Relaxed point defects in Sc3O4F (Pnma)

Each is one defect in a periodic cell, named by the atoms that it adds and removes. Nearby atoms may have rearranged, and its site needn't be the most stable one. Unless it was free, the lattice is the bulk crystal's, which may come from another functional.

One interstitial H atom (F12HO48Sc36, charge +1), loosely relaxed in r2SCAN:
97
Lattice="0 0 10.3095 10.435 0 0 0 11.9113 0" pbc="T T T"
O 2.556 1.018 0.108
O 2.542 4.988 0.108
O 2.545 8.96 0.118
O 4.399 3.003 0.471
O 4.396 6.973 0.482
O 4.414 10.943 0.468
Sc 7.902 1.029 0.582
O 0.728 3 0.573
Sc 7.904 4.989 0.567
O 0.722 6.974 0.564
Sc 7.903 8.943 0.577
O 0.729 10.946 0.584
Sc 4.467 1.027 0.938
Sc 0.561 1.02 1.093
Sc 0.562 4.992 1.087
Sc 4.425 4.995 1.056
Sc 0.562 8.953 1.095
Sc 4.432 8.951 1.051
O 9.223 1.028 2.128
F 6.379 1.18 2.104
F 6.435 4.976 2.09
O 9.224 4.993 2.109
F 6.431 8.848 2.099
O 9.226 8.977 2.118
H 3.946 11.464 2.93
O 3.981 0.532 2.996
O 4.001 4.949 3.029
F 1.221 4.974 3.048
O 4.005 9.147 3.032
F 1.247 0.972 3.07
F 1.23 8.89 3.054
Sc 5.774 4.984 4.046
Sc 5.877 1.001 4.104
Sc 9.654 1.006 4.089
Sc 9.644 4.984 4.075
Sc 9.646 8.943 4.082
Sc 5.787 8.95 4.059
O 5.931 2.984 4.558
Sc 2.679 4.98 4.573
O 5.924 6.965 4.568
Sc 2.677 8.95 4.59
O 5.965 10.935 4.578
Sc 2.608 0.984 4.677
O 9.618 2.989 4.681
O 9.612 6.963 4.672
O 9.617 10.937 4.692
O 7.753 1.009 5.03
O 7.751 4.979 5.023
O 7.756 8.948 5.033
O 2.629 2.975 5.253
O 2.638 6.965 5.252
O 2.625 10.932 5.315
O 0.783 4.981 5.627
O 0.779 8.948 5.632
O 0.786 1.003 5.664
O 4.458 1.01 5.672
Sc 7.717 3.021 5.722
O 4.449 4.977 5.714
Sc 7.706 6.961 5.721
O 4.458 8.955 5.715
Sc 7.728 10.911 5.738
Sc 0.738 3.018 6.228
Sc 4.612 3 6.232
Sc 0.747 6.963 6.22
Sc 4.612 6.966 6.241
Sc 4.626 10.932 6.249
Sc 0.728 10.909 6.254
O 6.383 3.021 7.248
F 9.168 6.978 7.248
F 9.166 3.012 7.258
O 6.383 6.975 7.258
O 6.39 10.938 7.264
F 9.167 10.938 7.279
O 1.164 3.023 8.191
F 3.955 2.985 8.192
O 1.169 6.983 8.186
F 3.957 6.993 8.203
O 1.157 10.936 8.211
F 3.954 10.982 8.199
Sc 5.978 3.025 9.219
Sc 9.831 3.009 9.222
Sc 5.97 6.972 9.231
Sc 9.832 6.976 9.209
Sc 5.981 10.924 9.232
Sc 9.825 10.944 9.245
Sc 2.486 3.014 9.724
O 9.674 4.99 9.735
Sc 2.49 6.973 9.729
O 9.668 8.96 9.745
Sc 2.487 10.932 9.731
O 5.991 1.019 9.809
O 9.667 1.022 9.757
O 5.991 4.989 9.819
O 5.997 8.956 9.827
O 7.848 3.001 10.177
O 7.853 6.968 10.182
O 7.841 10.948 10.215

One interstitial H atom (F12HO48Sc36, charge -1), loosely relaxed in r2SCAN:
97
Lattice="0 0 10.3095 10.435 0 0 0 11.9113 0" pbc="T T T"
O 2.605 1.001 0.114
O 2.592 4.973 0.101
O 2.592 8.941 0.099
O 4.459 2.992 0.438
O 4.456 10.925 0.44
O 4.45 6.958 0.455
O 0.78 10.924 0.534
Sc 7.99 0.998 0.57
O 0.787 2.981 0.559
Sc 7.956 4.964 0.557
O 0.765 6.957 0.553
Sc 7.957 8.953 0.554
Sc 4.496 1.003 1.015
Sc 4.474 4.971 1.041
Sc 4.474 8.95 1.041
Sc 0.613 4.957 1.09
Sc 0.613 8.958 1.09
Sc 0.719 0.994 1.304
F 6.497 0.973 2.08
O 9.294 1 2.124
O 9.267 4.944 2.11
F 6.483 4.992 2.086
F 6.484 8.932 2.085
O 9.268 9 2.107
O 4.042 1.051 2.958
O 4.042 4.978 3.011
F 1.253 5.152 3.046
F 1.251 8.707 3.044
O 4.042 8.979 3.011
F 1.315 11.737 3.029
H 1.168 2.068 3.095
Sc 5.787 1.017 4.034
Sc 5.807 8.961 4.05
Sc 9.74 1.02 4.071
Sc 5.807 4.98 4.051
Sc 9.675 4.971 4.089
Sc 9.677 8.96 4.085
Sc 2.586 1 4.368
O 5.965 2.997 4.555
Sc 2.712 4.969 4.56
O 5.966 6.97 4.563
Sc 2.709 8.961 4.556
O 5.964 10.945 4.552
O 9.609 3.008 4.725
O 9.634 6.964 4.675
O 9.616 10.93 4.708
O 7.784 1.016 5.004
O 7.776 4.985 5.021
O 7.779 8.951 5.018
O 2.661 3.001 5.258
O 2.672 6.966 5.271
O 2.667 10.924 5.277
O 0.809 1.01 5.589
O 4.435 1.011 5.639
O 0.811 4.982 5.621
O 0.807 8.953 5.616
Sc 7.734 2.98 5.719
O 4.485 4.979 5.706
Sc 7.74 6.968 5.71
O 4.487 8.956 5.703
Sc 7.738 10.958 5.708
Sc 0.789 2.993 6.199
Sc 4.609 2.966 6.202
Sc 0.785 6.968 6.201
Sc 4.641 6.969 6.222
Sc 0.788 10.939 6.198
Sc 4.615 10.967 6.203
O 6.394 2.975 7.244
O 6.402 10.973 7.24
F 9.189 2.977 7.282
O 6.417 6.974 7.253
F 9.202 6.975 7.253
F 9.193 10.976 7.268
O 1.214 2.983 8.174
F 3.982 2.982 8.18
O 1.211 6.968 8.175
F 3.991 6.969 8.191
O 1.217 10.952 8.167
F 3.989 10.955 8.182
Sc 6.024 2.986 9.214
Sc 9.9 2.957 9.234
Sc 6.021 6.96 9.226
Sc 9.883 6.959 9.215
Sc 6.024 10.936 9.209
Sc 9.899 10.96 9.225
Sc 2.53 2.976 9.725
O 9.725 4.968 9.734
Sc 2.53 6.957 9.726
O 9.723 8.948 9.729
Sc 2.529 10.937 9.721
O 6.065 1.004 9.801
O 9.75 1.003 9.778
O 6.053 4.975 9.809
O 6.052 8.946 9.808
O 7.903 2.983 10.187
O 7.904 6.958 10.182
O 7.904 10.93 10.177

One interstitial H atom (F12HO48Sc36, atomic moments summing to 0.6 μB), relaxed in r2SCAN:
97
Lattice="0 0 10.3095 10.435 0 0 0 11.9113 0" pbc="T T T"
O 2.588 0.988 0.104
O 2.59 4.957 0.105
O 2.589 8.928 0.101
O 4.448 2.971 0.449
O 0.766 6.945 0.543
O 4.447 6.942 0.458
O 0.765 10.91 0.544
O 4.447 10.913 0.458
Sc 7.955 0.99 0.556
O 0.78 2.972 0.557
Sc 7.955 4.953 0.555
Sc 7.951 8.927 0.555
Sc 4.476 0.987 1.044
Sc 4.476 4.957 1.044
Sc 4.473 8.927 1.049
Sc 0.615 0.98 1.088
Sc 0.618 4.964 1.093
Sc 0.607 8.927 1.074
F 6.49 0.977 2.085
O 9.276 1.012 2.105
O 9.277 4.925 2.105
F 6.491 4.976 2.085
F 6.486 8.929 2.086
O 9.271 8.922 2.099
F 1.281 0.654 3.028
O 4.053 1.009 3.015
O 4.051 4.92 3.013
F 1.28 5.338 3.029
F 1.264 8.934 3.036
O 4.05 8.922 3.022
H 0.561 2.996 3.198
Sc 5.821 0.986 4.044
Sc 5.821 4.954 4.042
Sc 5.821 8.925 4.047
Sc 9.687 0.963 4.073
Sc 9.689 4.982 4.072
Sc 9.686 8.927 4.072
Sc 2.722 4.971 4.547
Sc 2.725 0.975 4.55
O 5.984 2.97 4.567
O 5.979 6.938 4.565
Sc 2.726 8.928 4.567
O 5.98 10.913 4.566
O 9.647 2.971 4.674
O 9.648 6.949 4.672
O 9.648 10.906 4.671
O 7.802 0.986 5.02
O 7.802 4.958 5.019
O 7.797 8.927 5.02
O 2.679 2.973 5.238
O 2.683 6.946 5.27
O 2.683 10.91 5.269
O 0.822 0.992 5.598
O 0.822 4.95 5.597
O 0.819 8.926 5.617
O 4.493 0.984 5.703
Sc 7.744 2.972 5.716
O 4.492 4.957 5.7
Sc 7.749 6.944 5.714
O 4.501 8.926 5.709
Sc 7.749 10.911 5.714
Sc 0.808 2.971 6.204
Sc 4.649 2.971 6.219
Sc 0.796 6.942 6.203
Sc 4.657 6.941 6.23
Sc 0.796 10.911 6.203
Sc 4.656 10.911 6.23
O 6.423 2.967 7.248
F 9.217 2.97 7.242
F 9.213 6.926 7.244
F 9.213 10.922 7.244
O 6.429 6.935 7.255
O 6.428 10.911 7.255
O 1.219 2.965 8.173
F 3.995 2.967 8.182
O 1.216 6.93 8.172
F 3.998 6.93 8.192
O 1.215 10.913 8.172
F 3.998 10.912 8.192
Sc 6.017 2.97 9.222
Sc 9.887 2.97 9.205
Sc 6.019 6.941 9.228
Sc 9.882 6.938 9.203
Sc 6.018 10.911 9.228
Sc 9.882 10.913 9.203
O 9.727 0.987 9.729
Sc 2.542 2.973 9.72
O 9.728 4.953 9.731
Sc 2.537 6.943 9.721
O 9.716 8.926 9.717
Sc 2.536 10.914 9.721
O 6.049 0.987 9.816
O 6.049 4.954 9.815
O 6.046 8.926 9.816
O 7.904 2.971 10.167
O 7.903 6.938 10.177
O 7.903 10.915 10.177
